Relaxed surfaces of Ba3AgAu (Pnma)

Miller indices refer to the conventional cell with roughly a = 13.2 Å, b = 4.8 Å, c = 13.0 Å. A slab's termination, or an adsorbate's site, needn't be the most stable one. Unless it was free, the lattice is the bulk crystal's, which may come from another functional.

A (100) slab with Au2Ba8 beyond the crystal's formula (4 Ag, 6 Au and 20 Ba atoms), relaxed in r2SCAN:
30
Lattice="4.7927 0 0 0 12.9228 0 0 0 36.0411" pbc="T T F"
Ba 1.198 9.17 8.128
Ba 3.595 4.659 8.446
Ba 1.198 0.796 9.621
Au 3.595 2.475 11.077
Au 1.198 10.434 11.16
Ba 3.595 8.15 11.331
Ba 1.198 4.49 12.131
Ba 3.595 12.202 12.661
Ag 3.595 6.27 14.163
Ba 1.198 9.093 14.607
Ba 3.595 2.423 14.979
Ag 1.198 12.777 15.359
Ba 1.198 5.652 16.593
Ba 3.595 11.218 17.427
Au 3.595 3.96 18.046
Au 1.198 8.963 17.995
Ba 1.198 1.705 18.614
Ba 3.595 7.271 19.449
Ag 3.595 0.145 20.682
Ba 1.198 10.5 21.062
Ba 3.595 3.83 21.434
Ag 1.198 6.653 21.878
Ba 1.198 0.72 23.38
Ba 3.595 8.433 23.91
Ba 1.198 4.773 24.711
Au 3.595 2.489 24.881
Au 1.198 10.448 24.964
Ba 3.595 12.126 26.421
Ba 1.198 8.263 27.595
Ba 3.595 3.753 27.913

A (100) slab with H added as an adsorbate (8 Ag, 8 Au, 24 Ba and 1 H atoms), relaxed in RPBE with the first 20 atoms held:
41
Lattice="9.8196 0 0 0 13.3606 0 0 0 28.1039" pbc="T T F"
Ba 3.682 12.662 6.607
Ba 8.592 12.662 6.607
Ba 1.227 4.484 7.455
Ba 6.137 4.484 7.455
Au 3.682 2.381 8.175
Au 8.592 2.381 8.175
Au 1.227 11.051 8.323
Au 6.137 11.051 8.323
Ba 3.682 8.576 8.76
Ba 8.592 8.576 8.76
Ba 1.227 0.761 9.694
Ba 6.137 0.761 9.694
Ag 1.227 6.767 10.77
Ag 6.137 6.767 10.77
Ba 3.682 4.072 11.179
Ba 8.592 4.072 11.179
Ba 1.227 10.752 11.812
Ba 6.137 10.752 11.812
Ag 3.682 0.087 12.222
Ag 8.592 0.087 12.222
Ba 3.665 7.46 13.513
Ba 8.609 7.46 13.513
Ba 1.227 1.917 14.168
Ba 6.137 1.964 14.275
Au 3.656 4.16 15.038
Au 8.618 4.16 15.038
Au 1.227 9.144 15.301
Au 6.137 9.121 15.264
Ba 3.709 11.606 15.341
Ba 8.566 11.606 15.341
Ba 6.137 5.883 16.633
Ba 1.227 5.765 16.778
Ag 3.673 8.456 16.905
Ag 8.601 8.456 16.905
Ag 1.227 13.234 17.045
Ag 6.137 13.353 17.192
Ba 3.483 2.217 17.984
Ba 8.792 2.217 17.984
H 1.227 3.631 18.437
Ba 1.227 10.172 18.598
Ba 6.137 10.178 18.587

A (100) slab with H added as an adsorbate (8 Ag, 8 Au, 24 Ba and 1 H atoms), relaxed in RPBE with the first 20 atoms held:
41
Lattice="9.8196 0 0 0 13.3606 0 0 0 28.1039" pbc="T T F"
Ba 1.227 10.07 7.112
Ba 6.137 10.07 7.112
Ba 3.682 2.106 7.742
Ba 8.592 2.106 7.742
Ag 1.227 13.236 8.474
Ag 6.137 13.236 8.474
Ag 3.682 8.439 8.857
Ag 8.592 8.439 8.857
Ba 1.227 5.849 9.171
Ba 6.137 5.849 9.171
Ba 3.682 11.59 10.296
Ba 8.592 11.59 10.296
Au 1.227 9.178 10.602
Au 6.137 9.178 10.602
Au 3.682 4.183 10.882
Au 8.592 4.183 10.882
Ba 1.227 1.805 11.392
Ba 6.137 1.805 11.392
Ba 3.682 7.522 12.222
Ba 8.592 7.522 12.222
Ag 8.593 0.045 13.382
Ag 3.683 0.082 13.445
Ba 1.234 10.658 13.939
Ba 6.131 10.658 13.939
Ba 3.682 4.068 14.383
Ba 8.592 4.196 14.528
Ag 1.261 6.817 15.022
Ag 6.105 6.817 15.022
Ba 1.158 0.8 15.94
Ba 6.208 0.8 15.941
Ba 8.595 8.612 16.955
Ba 3.683 8.441 17.12
Au 3.683 2.366 17.369
Au 1.219 11.081 17.373
Au 6.151 11.081 17.374
Au 8.593 2.494 17.521
Ba 1.434 4.652 18.179
Ba 5.932 4.652 18.178
H 3.684 6.189 18.608
Ba 3.684 12.709 18.996
Ba 8.596 12.726 19.077

A (100) slab with H added as an adsorbate (8 Ag, 8 Au, 24 Ba and 1 H atoms), relaxed in RPBE with the first 20 atoms held:
41
Lattice="9.8196 0 0 0 13.3606 0 0 0 28.1039" pbc="T T F"
Ba 3.682 12.662 6.607
Ba 8.592 12.662 6.607
Ba 1.227 4.484 7.455
Ba 6.137 4.484 7.455
Au 3.682 2.381 8.175
Au 8.592 2.381 8.175
Au 1.227 11.051 8.323
Au 6.137 11.051 8.323
Ba 3.682 8.576 8.76
Ba 8.592 8.576 8.76
Ba 1.227 0.761 9.694
Ba 6.137 0.761 9.694
Ag 1.227 6.767 10.77
Ag 6.137 6.767 10.77
Ba 3.682 4.072 11.179
Ba 8.592 4.072 11.179
Ba 1.227 10.752 11.812
Ba 6.137 10.752 11.812
Ag 3.682 0.087 12.222
Ag 8.592 0.087 12.222
Ba 3.683 7.471 13.481
Ba 8.59 7.476 13.508
Ba 1.222 1.954 14.243
Ba 6.142 1.954 14.244
Au 8.592 4.139 15.096
Au 3.682 4.156 15.101
Au 1.21 9.118 15.278
Au 6.153 9.117 15.282
Ba 3.682 11.625 15.266
Ba 8.591 11.58 15.393
Ba 1.205 5.871 16.681
Ba 6.158 5.871 16.682
Ag 3.681 8.437 16.764
Ag 8.592 8.506 16.995
Ag 1.261 13.265 17.13
Ag 6.101 13.266 17.131
Ba 3.68 2.126 17.932
Ba 8.592 2.065 17.954
Ba 1.476 10.197 18.763
Ba 5.887 10.197 18.763
H 3.682 10.15 19.988

A (100) slab with Cl added as an adsorbate (8 Ag, 8 Au, 24 Ba and 1 Cl atoms), relaxed in RPBE with the first 20 atoms held:
41
Lattice="9.8196 0 0 0 13.3606 0 0 0 28.1039" pbc="T T F"
Ba 3.682 12.662 6.607
Ba 8.592 12.662 6.607
Ba 1.227 4.484 7.455
Ba 6.137 4.484 7.455
Au 3.682 2.381 8.175
Au 8.592 2.381 8.175
Au 1.227 11.051 8.323
Au 6.137 11.051 8.323
Ba 3.682 8.576 8.76
Ba 8.592 8.576 8.76
Ba 1.227 0.761 9.694
Ba 6.137 0.761 9.694
Ag 1.227 6.767 10.77
Ag 6.137 6.767 10.77
Ba 3.682 4.072 11.179
Ba 8.592 4.072 11.179
Ba 1.227 10.752 11.812
Ba 6.137 10.752 11.812
Ag 3.682 0.087 12.222
Ag 8.592 0.087 12.222
Ba 3.669 7.447 13.517
Ba 8.606 7.447 13.517
Ba 1.227 1.944 14.206
Ba 6.137 1.985 14.285
Au 3.652 4.159 15.101
Au 8.622 4.159 15.101
Au 1.227 9.137 15.285
Au 6.137 9.116 15.265
Ba 3.701 11.597 15.321
Ba 8.574 11.597 15.321
Ba 6.137 5.875 16.65
Ba 1.227 5.844 16.815
Ag 3.679 8.466 16.899
Ag 8.595 8.466 16.899
Ag 1.227 13.243 17.035
Ag 6.137 13.286 17.14
Ba 3.603 2.096 18.042
Ba 8.672 2.096 18.042
Ba 1.227 10.203 18.584
Ba 6.137 10.181 18.597
Cl 1.227 3.79 19.261

A (100) slab with Cl added as an adsorbate (8 Ag, 8 Au, 24 Ba and 1 Cl atoms), relaxed in RPBE with the first 20 atoms held:
41
Lattice="9.8196 0 0 0 13.3606 0 0 0 28.1039" pbc="T T F"
Ba 3.682 12.662 6.607
Ba 8.592 12.662 6.607
Ba 1.227 4.484 7.455
Ba 6.137 4.484 7.455
Au 3.682 2.381 8.175
Au 8.592 2.381 8.175
Au 1.227 11.051 8.323
Au 6.137 11.051 8.323
Ba 3.682 8.576 8.76
Ba 8.592 8.576 8.76
Ba 1.227 0.761 9.694
Ba 6.137 0.761 9.694
Ag 1.227 6.767 10.77
Ag 6.137 6.767 10.77
Ba 3.682 4.072 11.179
Ba 8.592 4.072 11.179
Ba 1.227 10.752 11.812
Ba 6.137 10.752 11.812
Ag 3.682 0.087 12.222
Ag 8.592 0.087 12.222
Ba 3.682 7.472 13.509
Ba 8.592 7.465 13.489
Ba 1.231 1.963 14.243
Ba 6.134 1.963 14.243
Au 3.682 4.149 15.1
Au 8.592 4.154 15.108
Au 1.242 9.113 15.282
Au 6.123 9.113 15.282
Ba 8.592 11.617 15.277
Ba 3.682 11.584 15.368
Ba 1.242 5.872 16.687
Ba 6.123 5.872 16.687
Ag 8.592 8.464 16.79
Ag 3.682 8.501 16.982
Ag 1.209 13.263 17.108
Ag 6.156 13.263 17.108
Ba 8.592 2.091 17.937
Ba 3.682 2.066 17.95
Ba 1.06 10.197 18.761
Ba 6.305 10.197 18.761
Cl 8.592 10.204 20.735

A (100) slab with Cl added as an adsorbate (8 Ag, 8 Au, 24 Ba and 1 Cl atoms), relaxed in RPBE with the first 20 atoms held:
41
Lattice="9.8196 0 0 0 13.3606 0 0 0 28.1039" pbc="T T F"
Ba 1.227 10.07 7.112
Ba 6.137 10.07 7.112
Ba 3.682 2.106 7.742
Ba 8.592 2.106 7.742
Ag 1.227 13.236 8.474
Ag 6.137 13.236 8.474
Ag 3.682 8.439 8.857
Ag 8.592 8.439 8.857
Ba 1.227 5.849 9.171
Ba 6.137 5.849 9.171
Ba 3.682 11.59 10.296
Ba 8.592 11.59 10.296
Au 1.227 9.178 10.602
Au 6.137 9.178 10.602
Au 3.682 4.183 10.882
Au 8.592 4.183 10.882
Ba 1.227 1.805 11.392
Ba 6.137 1.805 11.392
Ba 3.682 7.522 12.222
Ba 8.592 7.522 12.222
Ag 3.682 0.02 13.369
Ag 8.592 0.058 13.421
Ba 1.229 10.636 13.922
Ba 6.136 10.636 13.922
Ba 8.592 4.113 14.428
Ba 3.682 4.225 14.549
Ag 1.188 6.849 15.033
Ag 6.177 6.849 15.033
Ba 1.28 0.773 15.904
Ba 6.084 0.773 15.904
Ba 3.682 8.606 16.95
Ba 8.592 8.576 17.116
Au 8.592 2.344 17.353
Au 1.233 11.091 17.366
Au 6.132 11.091 17.366
Au 3.682 2.418 17.481
Ba 1.127 4.491 18.287
Ba 6.237 4.491 18.287
Ba 8.592 12.753 19.008
Ba 3.682 12.731 19.069
Cl 8.592 6.354 19.373

A (100) slab with O added as an adsorbate (8 Ag, 8 Au, 24 Ba and 1 O atoms), relaxed in RPBE with the first 20 atoms held:
41
Lattice="9.8196 0 0 0 13.3606 0 0 0 28.1039" pbc="T T F"
Ba 3.682 12.662 6.607
Ba 8.592 12.662 6.607
Ba 1.227 4.484 7.455
Ba 6.137 4.484 7.455
Au 3.682 2.381 8.175
Au 8.592 2.381 8.175
Au 1.227 11.051 8.323
Au 6.137 11.051 8.323
Ba 3.682 8.576 8.76
Ba 8.592 8.576 8.76
Ba 1.227 0.761 9.694
Ba 6.137 0.761 9.694
Ag 1.227 6.767 10.77
Ag 6.137 6.767 10.77
Ba 3.682 4.072 11.179
Ba 8.592 4.072 11.179
Ba 1.227 10.752 11.812
Ba 6.137 10.752 11.812
Ag 3.682 0.087 12.222
Ag 8.592 0.087 12.222
Ba 3.653 7.46 13.478
Ba 8.622 7.46 13.478
Ba 1.228 1.9 14.203
Ba 6.137 1.915 14.282
Au 3.714 4.2 14.821
Au 8.561 4.199 14.82
Au 6.138 9.106 15.214
Au 1.227 9.175 15.27
Ba 3.719 11.589 15.343
Ba 8.557 11.589 15.344
Ba 6.138 5.875 16.551
Ba 1.227 5.63 16.788
Ag 3.67 8.421 16.856
Ag 8.605 8.421 16.857
Ag 1.229 13.111 17.061
Ag 6.137 13.306 17.23
O 1.226 3.465 18.015
Ba 3.316 2.31 18.061
Ba 8.957 2.308 18.061
Ba 1.228 10.076 18.595
Ba 6.137 10.075 18.563

A (100) slab with O added as an adsorbate (8 Ag, 8 Au, 24 Ba and 1 O atoms), relaxed in RPBE with the first 20 atoms held:
41
Lattice="9.8196 0 0 0 13.3606 0 0 0 28.1039" pbc="T T F"
Ba 1.227 10.07 7.112
Ba 6.137 10.07 7.112
Ba 3.682 2.106 7.742
Ba 8.592 2.106 7.742
Ag 1.227 13.236 8.474
Ag 6.137 13.236 8.474
Ag 3.682 8.439 8.857
Ag 8.592 8.439 8.857
Ba 1.227 5.849 9.171
Ba 6.137 5.849 9.171
Ba 3.682 11.59 10.296
Ba 8.592 11.59 10.296
Au 1.227 9.178 10.602
Au 6.137 9.178 10.602
Au 3.682 4.183 10.882
Au 8.592 4.183 10.882
Ba 1.227 1.805 11.392
Ba 6.137 1.805 11.392
Ba 3.682 7.522 12.222
Ba 8.592 7.522 12.222
Ag 8.594 0.042 13.383
Ag 3.684 0.082 13.466
Ba 1.248 10.633 13.946
Ba 6.118 10.632 13.947
Ba 3.686 4.095 14.435
Ba 8.596 4.212 14.57
Ag 1.202 6.875 14.903
Ag 6.167 6.875 14.902
Ba 1.131 0.791 15.945
Ba 6.241 0.791 15.945
Ba 8.594 8.606 16.933
Ba 3.685 8.225 17.158
Au 3.686 2.212 17.375
Au 1.155 11.073 17.355
Au 6.217 11.074 17.355
Au 8.596 2.433 17.555
O 3.686 5.999 18.203
Ba 1.623 4.751 18.272
Ba 5.749 4.75 18.272
Ba 3.687 12.574 18.939
Ba 8.597 12.688 19.107

A (100) slab (8 Ag, 8 Au and 24 Ba atoms), relaxed in RPBE with the first 20 atoms held:
40
Lattice="9.8196 0 0 0 13.3606 0 0 0 28.1039" pbc="T T F"
Ba 3.682 12.662 6.607
Ba 8.592 12.662 6.607
Ba 1.227 4.484 7.455
Ba 6.137 4.484 7.455
Au 3.682 2.381 8.175
Au 8.592 2.381 8.175
Au 1.227 11.051 8.323
Au 6.137 11.051 8.323
Ba 3.682 8.576 8.76
Ba 8.592 8.576 8.76
Ba 1.227 0.761 9.694
Ba 6.137 0.761 9.694
Ag 1.227 6.767 10.77
Ag 6.137 6.767 10.77
Ba 3.682 4.072 11.179
Ba 8.592 4.072 11.179
Ba 1.227 10.752 11.812
Ba 6.137 10.752 11.812
Ag 3.682 0.087 12.222
Ag 8.592 0.087 12.222
Ba 3.681 7.458 13.51
Ba 8.594 7.458 13.51
Ba 6.137 1.959 14.249
Ba 1.228 1.965 14.251
Au 3.682 4.149 15.1
Au 8.592 4.148 15.1
Au 1.227 9.107 15.299
Au 6.137 9.115 15.287
Ba 3.682 11.598 15.342
Ba 8.593 11.598 15.342
Ba 1.228 5.881 16.697
Ba 6.137 5.885 16.69
Ag 3.684 8.477 16.914
Ag 8.591 8.477 16.914
Ag 1.228 13.274 17.115
Ag 6.137 13.271 17.115
Ba 3.688 2.067 17.969
Ba 8.587 2.067 17.968
Ba 1.228 10.185 18.617
Ba 6.138 10.181 18.614

A (100) slab with OH added as an adsorbate (8 Ag, 8 Au, 24 Ba, 1 H and 1 O atoms), relaxed in RPBE with the first 20 atoms held:
42
Lattice="9.8196 0 0 0 13.3606 0 0 0 28.1039" pbc="T T F"
Ba 3.682 12.662 6.607
Ba 8.592 12.662 6.607
Ba 1.227 4.484 7.455
Ba 6.137 4.484 7.455
Au 3.682 2.381 8.175
Au 8.592 2.381 8.175
Au 1.227 11.051 8.323
Au 6.137 11.051 8.323
Ba 3.682 8.576 8.76
Ba 8.592 8.576 8.76
Ba 1.227 0.761 9.694
Ba 6.137 0.761 9.694
Ag 1.227 6.767 10.77
Ag 6.137 6.767 10.77
Ba 3.682 4.072 11.179
Ba 8.592 4.072 11.179
Ba 1.227 10.752 11.812
Ba 6.137 10.752 11.812
Ag 3.682 0.087 12.222
Ag 8.592 0.087 12.222
Ba 3.665 7.457 13.51
Ba 8.609 7.457 13.51
Ba 1.227 1.914 14.161
Ba 6.137 1.963 14.291
Au 3.657 4.164 15.013
Au 8.617 4.164 15.013
Au 1.227 9.146 15.29
Au 6.137 9.114 15.268
Ba 3.714 11.602 15.342
Ba 8.561 11.602 15.342
Ba 6.137 5.876 16.625
Ba 1.227 5.773 16.796
Ag 3.674 8.451 16.903
Ag 8.601 8.451 16.902
Ag 1.227 13.222 17.017
Ag 6.137 13.335 17.204
Ba 3.466 2.219 18.014
Ba 8.809 2.219 18.014
O 1.227 3.644 18.584
Ba 1.227 10.182 18.594
Ba 6.137 10.155 18.598
H 1.227 4.001 19.492

A (100) slab with OH added as an adsorbate (8 Ag, 8 Au, 24 Ba, 1 H and 1 O atoms), relaxed in RPBE with the first 20 atoms held:
42
Lattice="9.8196 0 0 0 13.3606 0 0 0 28.1039" pbc="T T F"
Ba 1.227 10.07 7.112
Ba 6.137 10.07 7.112
Ba 3.682 2.106 7.742
Ba 8.592 2.106 7.742
Ag 1.227 13.236 8.474
Ag 6.137 13.236 8.474
Ag 3.682 8.439 8.857
Ag 8.592 8.439 8.857
Ba 1.227 5.849 9.171
Ba 6.137 5.849 9.171
Ba 3.682 11.59 10.296
Ba 8.592 11.59 10.296
Au 1.227 9.178 10.602
Au 6.137 9.178 10.602
Au 3.682 4.183 10.882
Au 8.592 4.183 10.882
Ba 1.227 1.805 11.392
Ba 6.137 1.805 11.392
Ba 3.682 7.522 12.222
Ba 8.592 7.522 12.222
Ag 8.592 0.043 13.384
Ag 3.682 0.087 13.446
Ba 1.236 10.653 13.937
Ba 6.128 10.653 13.937
Ba 3.682 4.076 14.376
Ba 8.592 4.219 14.546
Ag 1.253 6.831 15.005
Ag 6.112 6.831 15.005
Ba 1.154 0.805 15.939
Ba 6.211 0.805 15.939
Ba 8.592 8.613 16.953
Ba 3.682 8.443 17.123
Au 3.682 2.354 17.345
Au 1.209 11.086 17.368
Au 6.155 11.086 17.368
Au 8.592 2.481 17.531
Ba 1.457 4.674 18.211
Ba 5.908 4.674 18.211
O 3.682 6.202 18.724
Ba 3.682 12.708 18.988
Ba 8.592 12.717 19.083
H 3.682 6.526 19.645

A (100) slab with OH added as an adsorbate (8 Ag, 8 Au, 24 Ba, 1 H and 1 O atoms), relaxed in RPBE with the first 20 atoms held:
42
Lattice="9.8196 0 0 0 13.3606 0 0 0 28.1039" pbc="T T F"
Ba 3.682 12.662 6.607
Ba 8.592 12.662 6.607
Ba 1.227 4.484 7.455
Ba 6.137 4.484 7.455
Au 3.682 2.381 8.175
Au 8.592 2.381 8.175
Au 1.227 11.051 8.323
Au 6.137 11.051 8.323
Ba 3.682 8.576 8.76
Ba 8.592 8.576 8.76
Ba 1.227 0.761 9.694
Ba 6.137 0.761 9.694
Ag 1.227 6.767 10.77
Ag 6.137 6.767 10.77
Ba 3.682 4.072 11.179
Ba 8.592 4.072 11.179
Ba 1.227 10.752 11.812
Ba 6.137 10.752 11.812
Ag 3.682 0.087 12.222
Ag 8.592 0.087 12.222
Ba 3.681 7.477 13.447
Ba 8.591 7.487 13.496
Ba 1.22 1.949 14.233
Ba 6.143 1.949 14.233
Au 8.591 4.145 15.069
Au 3.681 4.153 15.061
Au 1.214 9.124 15.259
Au 6.148 9.124 15.259
Ba 3.681 11.618 15.266
Ba 8.591 11.576 15.402
Ba 1.212 5.88 16.649
Ba 6.15 5.88 16.648
Ag 3.681 8.437 16.739
Ag 8.59 8.487 16.98
Ag 1.259 13.268 17.117
Ag 6.102 13.267 17.118
Ba 3.681 2.127 17.906
Ba 8.59 2.075 17.939
Ba 1.515 10.198 18.81
Ba 5.846 10.198 18.81
O 3.68 10.279 20.155
H 3.68 10.581 21.079

A (100) slab (4 Ag, 4 Au and 12 Ba atoms), relaxed in RPBE:
20
Lattice="4.9098 0 0 0 13.3606 0 0 0 28.6308" pbc="T T F"
Ba 3.682 2.425 7.974
Ag 1.227 0.091 8.649
Ba 1.227 6.05 9.354
Ba 3.682 11.367 10.208
Au 3.682 4.281 10.835
Au 1.227 9.122 11.024
Ba 1.227 1.91 11.568
Ba 3.682 7.44 12.535
Ag 3.682 0.016 13.446
Ba 1.227 10.746 13.995
Ba 3.682 4.066 14.636
Ag 1.227 6.697 15.185
Ba 1.227 0.76 16.096
Ba 3.682 8.591 17.062
Au 3.682 2.442 17.607
Au 1.227 10.962 17.796
Ba 1.227 4.686 18.423
Ba 3.682 12.73 19.277
Ag 3.682 6.772 19.981
Ba 1.227 9.105 20.657

A (100) slab with N added as an adsorbate (8 Ag, 8 Au, 24 Ba and 1 N atoms), relaxed in RPBE with the first 28 atoms held:
41
Lattice="9.8196 0 0 0 13.3606 0 0 0 28.6308" pbc="T T F"
Ba 3.682 2.425 6.724
Ba 8.592 2.425 6.724
Ag 1.227 0.091 7.399
Ag 6.137 0.091 7.399
Ba 1.227 6.05 8.104
Ba 6.137 6.05 8.104
Ba 3.682 11.367 8.958
Ba 8.592 11.367 8.958
Au 3.682 4.281 9.585
Au 8.592 4.281 9.585
Au 1.227 9.122 9.774
Au 6.137 9.122 9.774
Ba 1.227 1.91 10.318
Ba 6.137 1.91 10.318
Ba 3.682 7.44 11.285
Ba 8.592 7.44 11.285
Ag 3.682 0.016 12.196
Ag 8.592 0.016 12.196
Ba 1.227 10.746 12.745
Ba 6.137 10.746 12.745
Ba 3.682 4.066 13.386
Ba 8.592 4.066 13.386
Ag 1.227 6.697 13.935
Ag 6.137 6.697 13.935
Ba 1.227 0.76 14.846
Ba 6.137 0.76 14.846
Ba 3.682 8.591 15.812
Ba 8.592 8.591 15.812
Au 1.464 11.054 16.181
Au 5.901 11.054 16.18
Au 8.592 2.464 16.32
Au 3.682 2.413 16.355
Ba 1.247 4.62 17.163
Ba 6.118 4.62 17.162
Ba 8.592 12.149 17.891
Ba 3.684 12.75 18.033
N 8.592 9.702 18.331
Ag 3.682 6.707 18.648
Ag 8.592 6.052 19.203
Ba 0.855 8.948 19.293
Ba 6.509 8.947 19.293

A (100) slab with H added as an adsorbate (8 Ag, 8 Au, 24 Ba and 1 H atoms), relaxed in RPBE with the first 28 atoms held:
41
Lattice="9.8196 0 0 0 13.3606 0 0 0 28.6308" pbc="T T F"
Ba 3.682 2.425 6.724
Ba 8.592 2.425 6.724
Ag 1.227 0.091 7.399
Ag 6.137 0.091 7.399
Ba 1.227 6.05 8.104
Ba 6.137 6.05 8.104
Ba 3.682 11.367 8.958
Ba 8.592 11.367 8.958
Au 3.682 4.281 9.585
Au 8.592 4.281 9.585
Au 1.227 9.122 9.774
Au 6.137 9.122 9.774
Ba 1.227 1.91 10.318
Ba 6.137 1.91 10.318
Ba 3.682 7.44 11.285
Ba 8.592 7.44 11.285
Ag 3.682 0.016 12.196
Ag 8.592 0.016 12.196
Ba 1.227 10.746 12.745
Ba 6.137 10.746 12.745
Ba 3.682 4.066 13.386
Ba 8.592 4.066 13.386
Ag 1.227 6.697 13.935
Ag 6.137 6.697 13.935
Ba 1.227 0.76 14.846
Ba 6.137 0.76 14.846
Ba 3.682 8.591 15.812
Ba 8.592 8.591 15.812
Au 3.683 2.459 16.346
Au 8.592 2.465 16.374
Au 1.214 10.97 16.494
Au 6.151 10.971 16.496
Ba 1.254 4.709 17.177
Ba 6.111 4.708 17.176
Ba 3.683 12.747 17.979
Ba 8.592 12.638 18.118
Ag 8.593 6.762 18.722
Ag 3.684 6.882 18.806
Ba 1.052 9.259 19.443
Ba 6.314 9.258 19.445
H 8.593 10.607 19.924

A (100) slab with OH added as an adsorbate (8 Ag, 8 Au, 24 Ba, 1 H and 1 O atoms), relaxed in RPBE with the first 28 atoms held:
42
Lattice="9.8196 0 0 0 13.3606 0 0 0 28.6308" pbc="T T F"
Ba 3.682 2.425 6.724
Ba 8.592 2.425 6.724
Ag 1.227 0.091 7.399
Ag 6.137 0.091 7.399
Ba 1.227 6.05 8.104
Ba 6.137 6.05 8.104
Ba 3.682 11.367 8.958
Ba 8.592 11.367 8.958
Au 3.682 4.281 9.585
Au 8.592 4.281 9.585
Au 1.227 9.122 9.774
Au 6.137 9.122 9.774
Ba 1.227 1.91 10.318
Ba 6.137 1.91 10.318
Ba 3.682 7.44 11.285
Ba 8.592 7.44 11.285
Ag 3.682 0.016 12.196
Ag 8.592 0.016 12.196
Ba 1.227 10.746 12.745
Ba 6.137 10.746 12.745
Ba 3.682 4.066 13.386
Ba 8.592 4.066 13.386
Ag 1.227 6.697 13.935
Ag 6.137 6.697 13.935
Ba 1.227 0.76 14.846
Ba 6.137 0.76 14.846
Ba 3.682 8.591 15.812
Ba 8.592 8.591 15.812
Au 3.681 2.461 16.346
Au 8.591 2.476 16.366
Au 1.211 10.97 16.483
Au 6.149 10.967 16.473
Ba 1.245 4.708 17.177
Ba 6.111 4.715 17.173
Ba 3.687 12.736 17.961
Ba 8.593 12.655 18.137
Ag 8.585 6.745 18.719
Ag 3.682 6.87 18.804
Ba 6.317 9.264 19.45
Ba 1.033 9.271 19.482
O 8.589 10.679 20.035
H 8.568 11.043 20.941

A (212) slab (16 Ag, 16 Au and 48 Ba atoms, net moment 0.7 μB), relaxed in r2SCAN+rVV10:
80
Lattice="15.9303 0 0 5.6546 15.0703 0 0 0 29.6771" pbc="T T F"
Ba 19.215 12.602 8.664
Ba 18.483 8.145 8.913
Ba 13.512 5.641 9.155
Ba 6.479 9.64 9.341
Ba 0.985 0.672 9.46
Ba 7.315 3.323 9.601
Ag 4.624 0.998 9.735
Au 10.589 4.118 9.658
Ag 15.305 8.379 9.917
Ba 9.243 12.729 10.008
Ba 12.726 1.749 10.347
Ag 5.674 6.394 10.34
Ba 3.05 4.135 10.393
Ba 9.343 6.984 10.384
Au 15.636 3.486 10.504
Au 5.993 12.692 10.461
Ag 16.912 13.821 10.84
Ba 13.418 14.212 10.785
Au 19.783 10.463 10.986
Ba 12.482 9.707 11.176
Au 9.248 9.963 11.747
Ba 16.632 10.668 12
Ba 15.794 6.246 12.37
Au 7.675 1.948 12.575
Ag 12.359 6.602 12.564
Ag 7.337 14.108 12.568
Ba 10.388 3.789 12.826
Ba 19.732 13.582 12.779
Ba 3.751 7.761 12.911
Ba 4.461 1.152 12.991
Ba 6.46 10.754 13.253
Ba 16.113 2.269 13.496
Ba 6.452 5.034 13.466
Au 12.869 1.639 13.622
Ag 13.847 11.963 13.565
Ag 2.956 4.415 13.745
Ba 15.817 14.908 13.811
Ba 10.397 12.166 14.064
Ba 9.63 7.882 14.464
Au 16.999 8.619 14.564
Au 6.38 8.027 15.113
Ba 13.749 8.765 15.213
Ba 12.982 4.48 15.613
Ba 7.561 1.738 15.866
Ag 20.423 12.231 15.932
Ag 9.532 4.684 16.112
Au 10.51 15.007 16.055
Ba 16.927 11.612 16.211
Ba 7.266 14.377 16.181
Ba 16.919 5.892 16.424
Ba 13.263 0.424 16.686
Ba 3.697 8.886 16.766
Ba 3.646 3.064 16.898
Ba 12.99 12.857 16.851
Ag 16.042 2.538 17.109
Ag 11.02 10.044 17.113
Au 15.704 14.698 17.102
Ba 7.585 10.4 17.307
Ba 6.746 5.979 17.677
Au 14.13 6.683 17.93
Ba 10.896 6.939 18.501
Au 3.596 6.184 18.691
Ag 6.467 2.825 18.837
Ba 9.96 2.435 18.892
Au 17.386 3.955 19.216
Au 7.743 13.161 19.173
Ba 14.036 9.663 19.293
Ag 17.705 10.252 19.337
Ba 20.329 12.511 19.284
Ba 10.652 14.897 19.33
Ba 14.136 3.917 19.669
Ag 8.074 8.267 19.76
Ag 13.1 0.578 19.942
Au 12.789 12.528 20.019
Ba 16.064 13.324 20.076
Ba 0.809 0.904 20.217
Ba 16.9 7.006 20.336
Ba 9.867 11.005 20.522
Ba 4.895 8.501 20.764
Ba 4.164 4.044 21.013

A (100) slab (4 Ag, 4 Au and 12 Ba atoms, net moment 0.7 μB), relaxed in r2SCAN+rVV10:
20
Lattice="4.7455 0 0 0 12.7943 0 0 0 28.2831" pbc="T T F"
Ba 3.559 2.277 7.918
Ag 1.186 0.086 8.72
Ba 1.186 5.871 9.29
Ba 3.559 10.83 10.107
Au 3.559 4.108 10.723
Au 1.186 8.726 11.014
Ba 1.186 1.867 11.486
Ba 3.559 7.077 12.448
Ag 3.559 0.042 13.289
Ba 1.186 10.301 13.876
Ba 3.559 3.904 14.407
Ag 1.186 6.439 14.994
Ba 1.186 0.68 15.835
Ba 3.559 8.264 16.797
Au 3.559 2.329 17.269
Au 1.186 10.505 17.56
Ba 1.186 4.433 18.177
Ba 3.559 12.268 18.993
Ag 3.559 6.483 19.563
Ba 1.186 8.674 20.365

A (001) slab (4 Ag, 4 Au and 12 Ba atoms, net moment 0.9 μB), relaxed in r2SCAN+rVV10:
20
Lattice="4.7455 0 0 0 13.0004 0 0 0 28.4221" pbc="T T F"
Ba 3.559 12.066 8.497
Ag 1.186 9.63 8.582
Ba 3.559 7.277 9.384
Ba 1.186 3.267 10.253
Au 1.186 12.982 10.482
Au 1.186 6.535 11.549
Ba 1.186 9.971 11.845
Ba 3.559 0.577 12.614
Ba 3.559 5.18 13.276
Ag 1.186 2.68 13.932
Ag 3.559 10.321 14.49
Ba 1.186 7.82 15.146
Ba 1.186 12.423 15.808
Ba 3.559 3.03 16.577
Au 3.559 6.465 16.873
Au 3.559 0.019 17.94
Ba 3.559 9.733 18.169
Ba 1.186 5.724 19.038
Ag 3.559 3.37 19.84
Ba 1.186 0.935 19.925
